Relaxed surfaces of Pt2GaSi2 (P63/mmc)

Miller indices refer to the conventional cell with roughly a = 3.9 Å, c = 12.4 Å. A slab's termination, or an adsorbate's site, needn't be the most stable one. Unless it was free, the lattice is the bulk crystal's, which may come from another functional.

A (10-10) slab (6 Ga, 12 Pt and 12 Si atoms), relaxed in RPBE:
30
Lattice="3.9787 0 0 0 12.4159 0 0 0 24.557" pbc="T T F"
Ga 0 3.104 7.58
Pt 1.989 1.655 8.352
Pt 1.989 4.553 8.352
Si 1.989 6.953 8.357
Si 1.989 11.671 8.357
Si 0 0.777 9.433
Si 0 5.431 9.433
Pt 0 7.888 9.438
Pt 0 10.736 9.438
Ga 1.989 9.312 10.498
Ga 1.989 3.104 10.64
Pt 0 1.648 11.74
Pt 0 4.56 11.74
Si 0 7.015 11.691
Si 0 11.609 11.691
Pt 1.989 7.856 12.817
Pt 1.989 10.768 12.817
Si 1.989 0.807 12.866
Si 1.989 5.401 12.866
Ga 0 9.312 13.917
Ga 0 3.104 14.059
Pt 1.989 1.68 15.119
Pt 1.989 4.528 15.119
Si 1.989 6.985 15.124
Si 1.989 11.639 15.124
Si 0 0.745 16.2
Si 0 5.463 16.2
Pt 0 7.863 16.205
Pt 0 10.761 16.205
Ga 1.989 9.312 16.977

A (10-10) slab with H added as an adsorbate (12 Ga, 1 H, 24 Pt and 24 Si atoms), relaxed in RPBE with the first 30 atoms held:
61
Lattice="7.9574 0 0 0 12.4159 0 0 0 24.557" pbc="T T F"
Ga 0 3.104 6.33
Ga 3.979 3.104 6.33
Pt 1.989 1.655 7.102
Pt 5.968 1.655 7.102
Pt 1.989 4.553 7.102
Pt 5.968 4.553 7.102
Si 1.989 6.953 7.107
Si 5.968 6.953 7.107
Si 1.989 11.671 7.107
Si 5.968 11.671 7.107
Si 0 0.777 8.183
Si 3.979 0.777 8.183
Si 0 5.431 8.183
Si 3.979 5.431 8.183
Pt 0 7.888 8.188
Pt 3.979 7.888 8.188
Pt 0 10.736 8.188
Pt 3.979 10.736 8.188
Ga 1.989 9.312 9.248
Ga 5.968 9.312 9.248
Ga 1.989 3.104 9.39
Ga 5.968 3.104 9.39
Si 0 7.015 10.441
Si 3.979 7.015 10.441
Si 0 11.609 10.441
Si 3.979 11.609 10.441
Pt 0 1.648 10.49
Pt 3.979 1.648 10.49
Pt 0 4.56 10.49
Pt 3.979 4.56 10.49
Si 1.993 0.802 11.602
Si 5.964 0.802 11.602
Si 1.986 5.408 11.598
Si 5.971 5.408 11.598
Pt 1.987 7.849 11.592
Pt 5.97 7.849 11.592
Pt 1.99 10.767 11.551
Pt 5.967 10.767 11.551
Ga 0 9.333 12.643
Ga 3.979 9.31 12.668
Ga 0 3.123 12.832
Ga 3.979 3.081 12.81
Pt 1.982 1.669 13.849
Pt 5.976 1.669 13.849
Pt 2.002 4.526 13.842
Pt 5.955 4.526 13.842
Si 1.995 6.963 13.904
Si 5.963 6.963 13.904
Si 1.985 11.639 13.861
Si 5.973 11.639 13.861
Si 3.979 0.752 14.944
Si 3.979 5.441 14.941
Pt 0 7.87 14.904
Pt 0 10.755 14.941
Pt 3.979 10.76 14.93
Si 0 0.745 14.977
Si 0 5.432 14.961
Pt 3.979 7.851 14.978
Ga 1.988 9.316 15.709
Ga 5.97 9.316 15.709
H 0 5.013 16.408

A (10-10) slab with H added as an adsorbate (12 Ga, 1 H, 24 Pt and 24 Si atoms), relaxed in RPBE with the first 30 atoms held:
61
Lattice="7.9574 0 0 0 12.4159 0 0 0 24.557" pbc="T T F"
Ga 0 3.104 6.33
Ga 3.979 3.104 6.33
Pt 1.989 1.655 7.102
Pt 5.968 1.655 7.102
Pt 1.989 4.553 7.102
Pt 5.968 4.553 7.102
Si 1.989 6.953 7.107
Si 5.968 6.953 7.107
Si 1.989 11.671 7.107
Si 5.968 11.671 7.107
Si 0 0.777 8.183
Si 3.979 0.777 8.183
Si 0 5.431 8.183
Si 3.979 5.431 8.183
Pt 0 7.888 8.188
Pt 3.979 7.888 8.188
Pt 0 10.736 8.188
Pt 3.979 10.736 8.188
Ga 1.989 9.312 9.248
Ga 5.968 9.312 9.248
Ga 1.989 3.104 9.39
Ga 5.968 3.104 9.39
Si 0 7.015 10.441
Si 3.979 7.015 10.441
Si 0 11.609 10.441
Si 3.979 11.609 10.441
Pt 0 1.648 10.49
Pt 3.979 1.648 10.49
Pt 0 4.56 10.49
Pt 3.979 4.56 10.49
Si 5.968 0.814 11.633
Si 5.968 5.393 11.634
Pt 1.989 7.852 11.562
Pt 5.968 7.863 11.555
Pt 1.989 10.771 11.561
Pt 5.968 10.761 11.554
Si 1.989 0.833 11.67
Si 1.989 5.374 11.671
Ga 0.002 9.312 12.648
Ga 3.977 9.312 12.648
Ga 4.003 3.105 12.772
Ga 7.933 3.105 12.772
Si 5.968 11.64 13.85
Pt 5.968 1.685 13.901
Pt 5.968 4.523 13.901
Si 1.989 6.972 13.859
Si 5.968 6.983 13.85
Si 1.989 11.652 13.859
Pt 1.989 1.684 13.984
Pt 1.989 4.524 13.985
Pt 3.98 7.87 14.923
Pt 7.956 7.87 14.923
Pt 3.98 10.754 14.923
Pt 7.956 10.754 14.923
Si 4.013 0.73 15.004
Si 7.923 0.73 15.004
Si 4.013 5.478 15.005
Si 7.923 5.478 15.005
H 1.989 3.104 15.103
Ga 1.989 9.312 15.71
Ga 5.968 9.312 15.717

A (10-10) slab with CO added as an adsorbate (1 C, 12 Ga, 1 O, 24 Pt and 24 Si atoms), relaxed in RPBE with the first 30 atoms held:
62
Lattice="7.9574 0 0 0 12.4159 0 0 0 24.557" pbc="T T F"
Ga 0 3.104 6.33
Ga 3.979 3.104 6.33
Pt 1.989 1.655 7.102
Pt 5.968 1.655 7.102
Pt 1.989 4.553 7.102
Pt 5.968 4.553 7.102
Si 1.989 6.953 7.107
Si 5.968 6.953 7.107
Si 1.989 11.671 7.107
Si 5.968 11.671 7.107
Si 0 0.777 8.183
Si 3.979 0.777 8.183
Si 0 5.431 8.183
Si 3.979 5.431 8.183
Pt 0 7.888 8.188
Pt 3.979 7.888 8.188
Pt 0 10.736 8.188
Pt 3.979 10.736 8.188
Ga 1.989 9.312 9.248
Ga 5.968 9.312 9.248
Ga 1.989 3.104 9.39
Ga 5.968 3.104 9.39
Si 0 7.015 10.441
Si 3.979 7.015 10.441
Si 0 11.609 10.441
Si 3.979 11.609 10.441
Pt 0 1.648 10.49
Pt 3.979 1.648 10.49
Pt 0 4.56 10.49
Pt 3.979 4.56 10.49
Pt 1.986 10.763 11.55
Pt 5.972 10.763 11.55
Si 1.993 0.8 11.61
Si 5.964 0.8 11.61
Si 1.996 5.399 11.613
Si 5.962 5.399 11.613
Pt 1.989 7.851 11.58
Pt 5.968 7.851 11.58
Ga 0 9.312 12.662
Ga 3.979 9.328 12.667
Ga 0 3.096 12.827
Ga 3.979 3.131 12.815
Pt 1.99 1.668 13.86
Pt 5.967 1.668 13.86
Pt 1.993 4.535 13.872
Pt 5.964 4.535 13.872
Si 2.007 6.987 13.891
Si 5.951 6.987 13.891
Si 1.987 11.631 13.86
Si 5.97 11.631 13.86
Si 3.979 0.736 14.944
Si 0 5.437 14.919
Si 3.979 5.451 14.937
Pt 0 7.851 14.94
Pt 0 10.745 14.936
Pt 3.979 10.754 14.942
Si 0 0.738 14.981
Pt 3.979 7.86 14.984
Ga 1.985 9.314 15.737
Ga 5.973 9.314 15.737
C 0 5.104 16.736
O 0 4.848 17.869

A (10-10) slab with CO added as an adsorbate (1 C, 12 Ga, 1 O, 24 Pt and 24 Si atoms), relaxed in RPBE with the first 30 atoms held:
62
Lattice="7.9574 0 0 0 12.4159 0 0 0 24.557" pbc="T T F"
Ga 0 3.104 6.33
Ga 3.979 3.104 6.33
Pt 1.989 1.655 7.102
Pt 5.968 1.655 7.102
Pt 1.989 4.553 7.102
Pt 5.968 4.553 7.102
Si 1.989 6.953 7.107
Si 5.968 6.953 7.107
Si 1.989 11.671 7.107
Si 5.968 11.671 7.107
Si 0 0.777 8.183
Si 3.979 0.777 8.183
Si 0 5.431 8.183
Si 3.979 5.431 8.183
Pt 0 7.888 8.188
Pt 3.979 7.888 8.188
Pt 0 10.736 8.188
Pt 3.979 10.736 8.188
Ga 1.989 9.312 9.248
Ga 5.968 9.312 9.248
Ga 1.989 3.104 9.39
Ga 5.968 3.104 9.39
Si 0 7.015 10.441
Si 3.979 7.015 10.441
Si 0 11.609 10.441
Si 3.979 11.609 10.441
Pt 0 1.648 10.49
Pt 3.979 1.648 10.49
Pt 0 4.56 10.49
Pt 3.979 4.56 10.49
Pt 1.989 7.866 11.546
Pt 1.989 10.758 11.546
Si 1.989 0.82 11.635
Si 1.989 5.388 11.635
Pt 5.968 7.843 11.572
Pt 5.968 10.781 11.572
Si 5.968 0.853 11.702
Si 5.968 5.355 11.702
Ga 3.984 9.312 12.653
Ga 7.952 9.312 12.653
Ga 0.021 3.104 12.778
Ga 3.958 3.104 12.778
Si 1.989 7.003 13.835
Si 1.989 11.621 13.835
Pt 1.989 1.678 13.905
Pt 1.989 4.53 13.905
Si 5.968 6.96 13.88
Si 5.968 11.664 13.88
Pt 5.968 1.699 14.106
Pt 5.968 4.509 14.106
Pt 0.004 7.88 14.931
Pt 3.975 7.88 14.931
Pt 0.004 10.744 14.931
Pt 3.975 10.744 14.931
Si 0.076 0.699 15.039
Si 3.903 0.699 15.039
Si 0.076 5.509 15.039
Si 3.903 5.509 15.039
C 5.968 3.104 15.69
Ga 1.989 9.312 15.737
Ga 5.968 9.312 15.732
O 5.968 3.104 16.868

A (10-10) slab with CO added as an adsorbate (1 C, 12 Ga, 1 O, 24 Pt and 24 Si atoms), relaxed in RPBE with the first 30 atoms held:
62
Lattice="7.9574 0 0 0 12.4159 0 0 0 24.557" pbc="T T F"
Ga 0 3.104 6.33
Ga 3.979 3.104 6.33
Pt 1.989 1.655 7.102
Pt 5.968 1.655 7.102
Pt 1.989 4.553 7.102
Pt 5.968 4.553 7.102
Si 1.989 6.953 7.107
Si 5.968 6.953 7.107
Si 1.989 11.671 7.107
Si 5.968 11.671 7.107
Si 0 0.777 8.183
Si 3.979 0.777 8.183
Si 0 5.431 8.183
Si 3.979 5.431 8.183
Pt 0 7.888 8.188
Pt 3.979 7.888 8.188
Pt 0 10.736 8.188
Pt 3.979 10.736 8.188
Ga 1.989 9.312 9.248
Ga 5.968 9.312 9.248
Ga 1.989 3.104 9.39
Ga 5.968 3.104 9.39
Si 0 7.015 10.441
Si 3.979 7.015 10.441
Si 0 11.609 10.441
Si 3.979 11.609 10.441
Pt 0 1.648 10.49
Pt 3.979 1.648 10.49
Pt 0 4.56 10.49
Pt 3.979 4.56 10.49
Si 1.984 0.817 11.619
Si 5.973 0.817 11.619
Si 1.992 5.401 11.623
Si 5.965 5.401 11.622
Pt 1.976 7.843 11.599
Pt 5.981 7.843 11.599
Pt 1.987 10.767 11.567
Pt 5.971 10.767 11.567
Ga 3.979 9.336 12.635
Ga 0 9.187 12.727
Ga 0 3.119 12.788
Ga 3.978 3.122 12.806
Si 2.003 11.681 13.849
Si 5.955 11.681 13.849
Pt 1.99 1.706 13.863
Pt 5.967 1.706 13.863
Pt 1.991 4.552 13.878
Pt 5.965 4.552 13.877
Si 1.887 7.019 13.94
Si 6.07 7.02 13.94
Pt 0 10.75 14.844
Si 0 0.767 14.943
Si 3.979 5.524 14.86
Pt 3.978 7.902 14.89
Pt 3.979 10.819 14.939
Si 3.979 0.808 14.992
Si 7.956 5.294 15.028
Pt 0.001 7.756 15.497
Ga 2.011 9.372 15.662
Ga 5.947 9.37 15.663
C 0.014 7.42 17.394
O 0.022 7.14 18.518
